Relaxed structures: Immm CsS(010) on Fd-3m Si(111)

2 cells of CsS(010) on 7 of Si(111), with [101] along [2-31]; the film is strained by −1.0% and −1.0% in the plane and +1.0% along its normal. The learned potential PET-MAD placed the film on the substrate, for up to three pairs of terminations. DFT then relaxed up to 6 Å on each side of the interface, with the rest of the substrate held and the rest of the film rigid, and the same atoms of each slab alone.

The strained slab of Immm CsS(010) alone (20 Cs and 20 S atoms), relaxed in r2SCAN+rVV10:
40
Lattice="-1.9202 9.9774 0 -7.6806 -6.6516 0 0 0 30.24" pbc="T T F"
S -8.142 -3.35 6.769
S -5.261 4.965 6.769
Cs -5.082 -2.279 7.738
Cs -3.522 2.225 7.731
Cs -8.322 3.888 7.731
Cs -2.202 6.036 7.738
S -8.144 -3.355 8.885
S -5.264 4.959 8.885
S -4.302 -0.025 10.356
S -9.102 1.638 10.356
Cs -7.386 -1.171 11.459
Cs -1.215 1.123 11.458
Cs -6.015 2.786 11.458
Cs -4.506 7.143 11.459
S -4.302 -0.023 12.469
S -9.102 1.64 12.469
S -8.14 -3.348 14.067
S -5.259 4.966 14.067
Cs -5.054 -2.2 15.12
Cs -3.545 2.149 15.121
Cs -8.345 3.812 15.121
Cs -2.174 6.114 15.12
S -8.142 -3.349 16.172
S -5.262 4.966 16.172
S -4.299 -0.022 17.77
S -9.1 1.641 17.77
Cs -7.379 -1.166 18.778
Cs -1.213 1.115 18.782
Cs -6.014 2.778 18.782
Cs -4.499 7.149 18.778
S -4.301 -0.026 19.885
S -9.101 1.637 19.885
S -8.139 -3.361 21.326
S -5.259 4.954 21.326
Cs -5.074 -2.283 22.499
Cs -3.513 2.223 22.513
Cs -8.314 3.886 22.513
Cs -2.194 6.031 22.499
S -8.134 -3.348 23.446
S -5.254 4.966 23.446
